Relaxed crystal structures

BaDyFe4O7 (C2), relaxed in r2SCAN+U:
{"group": "C2", "cell": {"a": 8.536, "b": 9.406, "c": 6.027, "beta": 132.33}, "sites": [["Ba", "2a", 0, 0, 0], ["Dy", "2b", 0, 0.2525, 0.5], ["Fe", "4c", 0.0234, 0.6465, 0.7465], ["Fe", "4c", 0.2449, 0.3888, 0.2597], ["O", "2a", 0, 0.5218, 0], ["O", "2b", 0, 0.0152, 0.5], ["O", "2b", 0, 0.4978, 0.5], ["O", "4c", 0.1967, 0.7782, 0.4074], ["O", "4c", 0.201, 0.2292, 0.0028]]}

Fe2O3 (P-3m1), relaxed in HSE06:
{"group": "P-3m1", "cell": {"a": 5.891, "c": 14.276}, "sites": [["Fe", "3e", 0.5, 0, 0], ["Fe", "2c", 0, 0, 0.1237], ["Fe", "2d", "2/3", "1/3", 0.1917], ["Fe", "6i", 0.1719, 0.8281, 0.3235], ["Fe", "2d", "2/3", "1/3", 0.4545], ["Fe", "1b", 0, 0, 0.5], ["O", "2d", "1/3", "2/3", 0.0641], ["O", "6i", 0.8242, 0.1758, 0.0865], ["O", "2c", 0, 0, 0.2566], ["O", "6i", 0.5032, 0.4968, 0.2603], ["O", "2d", "1/3", "2/3", 0.4117], ["O", "6i", 0.8445, 0.1555, 0.4144]]}

Fe2O3 (R3m), relaxed in r2SCAN+U:
{"group": "R3m", "cell": {"a": 5.937, "c": 42.516}, "sites": [["Fe", "9b", 0.1664, 0.8336, 0.8914], ["Fe", "9b", 0.4934, 0.5066, -0.0002], ["Fe", "9b", 0.1714, 0.8286, 0.1064], ["Fe", "3a", 0, 0, 0.1657], ["Fe", "3a", 0, 0, 0.8171], ["Fe", "3a", 0, 0, 0.5136], ["Fe", "3a", 0, 0, 0.0379], ["Fe", "3a", 0, 0, 0.5985], ["Fe", "3a", 0, 0, 0.7285], ["Fe", "3a", 0, 0, 0.9567], ["O", "3a", 0, 0, 0.2454], ["O", "3a", 0, 0, 0.3571], ["O", "3a", 0, 0, 0.0844], ["O", "3a", 0, 0, 0.4696], ["O", "3a", 0, 0, 0.8631], ["O", "3a", 0, 0, 0.6417], ["O", "9b", 0.8181, 0.1819, 0.0298], ["O", "9b", 0.5034, 0.4966, 0.0868], ["O", "9b", 0.8449, 0.1551, 0.1387], ["O", "9b", 0.1594, 0.8406, 0.1954], ["O", "9b", 0.1623, 0.8377, 0.9766], ["O", "9b", 0.8422, 0.1578, 0.9168]]}

DyFe15O24 (R3m), relaxed in r2SCAN+U:
{"group": "R3m", "cell": {"a": 5.965, "c": 43.357}, "sites": [["Dy", "3a", 0, 0, 0.9491], ["Fe", "9b", 0.1662, 0.8338, 0.8832], ["Fe", "9b", 0.4926, 0.5074, -0.0024], ["Fe", "9b", 0.1715, 0.8285, 0.1008], ["Fe", "3a", 0, 0, 0.1584], ["Fe", "3a", 0, 0, 0.8097], ["Fe", "3a", 0, 0, 0.5065], ["Fe", "3a", 0, 0, 0.0338], ["Fe", "3a", 0, 0, 0.5928], ["Fe", "3a", 0, 0, 0.7246], ["O", "3a", 0, 0, 0.2367], ["O", "3a", 0, 0, 0.3554], ["O", "3a", 0, 0, 0.079], ["O", "3a", 0, 0, 0.4632], ["O", "3a", 0, 0, 0.8561], ["O", "3a", 0, 0, 0.6354], ["O", "9b", 0.8186, 0.1814, 0.0255], ["O", "9b", 0.5047, 0.4953, 0.0818], ["O", "9b", 0.8443, 0.1557, 0.132], ["O", "9b", 0.1569, 0.8431, 0.187], ["O", "9b", 0.172, 0.828, 0.9745], ["O", "9b", 0.8377, 0.1623, 0.9078]]}

Fe2O3 (P3m1), relaxed in r2SCAN+U:
{"group": "P3m1", "cell": {"a": 5.966, "c": 14.404}, "sites": [["Fe", "3d", 0.4934, 0.5066, 0], ["Fe", "3d", 0.8299, 0.1701, 0.3345], ["Fe", "3d", 0.1704, 0.8296, 0.6794], ["Fe", "1c", "2/3", "1/3", 0.1732], ["Fe", "1a", 0, 0, 0.5059], ["Fe", "1a", 0, 0, 0.1271], ["Fe", "1b", "1/3", "2/3", 0.4596], ["Fe", "1c", "2/3", "1/3", 0.5534], ["Fe", "1c", "2/3", "1/3", 0.796], ["Fe", "1a", 0, 0, 0.8848], ["O", "1b", "1/3", "2/3", 0.0697], ["O", "3d", 0.5188, 0.4812, 0.2633], ["O", "3d", 0.8236, 0.1764, 0.0867], ["O", "1a", 0, 0, 0.264], ["O", "1c", "2/3", "1/3", 0.4239], ["O", "3d", 0.1569, 0.8431, 0.4235], ["O", "3d", 0.8447, 0.1553, 0.5913], ["O", "1b", "1/3", "2/3", 0.5947], ["O", "1a", 0, 0, 0.7488], ["O", "3d", 0.5012, 0.4988, 0.7428], ["O", "1c", "2/3", "1/3", 0.9264], ["O", "3d", 0.1661, 0.8339, 0.9296]]}
